Relaxed structures: Pm-3m MgAu(110) on Fm-3m Al(110)

3 cells of MgAu(110) on 4 of Al(110), with [1-11] along [1-10]; the film is strained by −0.2% and −0.2% in the plane and +0.3% along its normal. The learned potential PET-MAD placed the film on the substrate, for up to three pairs of terminations. DFT then relaxed up to 6 Å on each side of the interface, with the rest of the substrate held and the rest of the film rigid, and the same atoms of each slab alone.

The strained slab of Pm-3m MgAu(110) alone (15 Au and 15 Mg atoms), relaxed in r2SCAN+rVV10:
30
Lattice="5.6254 0 0 0 7.9555 0 0 0 22.4" pbc="T T F"
Mg 5.607 0.026 6.495
Mg 1.857 2.678 6.495
Mg 3.732 5.33 6.495
Au 2.795 0.026 6.686
Au 4.67 2.678 6.686
Au 0.92 5.33 6.686
Au 0.921 1.351 8.88
Mg 3.733 1.351 8.9
Au 2.796 4.003 8.88
Mg 5.608 4.003 8.9
Mg 1.858 6.655 8.9
Au 4.671 6.655 8.88
Au 2.796 0.025 11.201
Mg 5.609 0.025 11.201
Mg 1.859 2.677 11.201
Au 4.671 2.677 11.201
Au 0.921 5.329 11.201
Mg 3.734 5.329 11.201
Au 0.919 1.351 13.499
Mg 3.731 1.353 13.496
Au 2.794 4.003 13.499
Mg 5.606 4.005 13.496
Mg 1.856 6.657 13.496
Au 4.669 6.655 13.499
Au 2.794 0.027 15.697
Au 4.669 2.679 15.697
Au 0.919 5.33 15.697
Mg 5.605 0.029 15.862
Mg 1.855 2.681 15.862
Mg 3.73 5.333 15.862
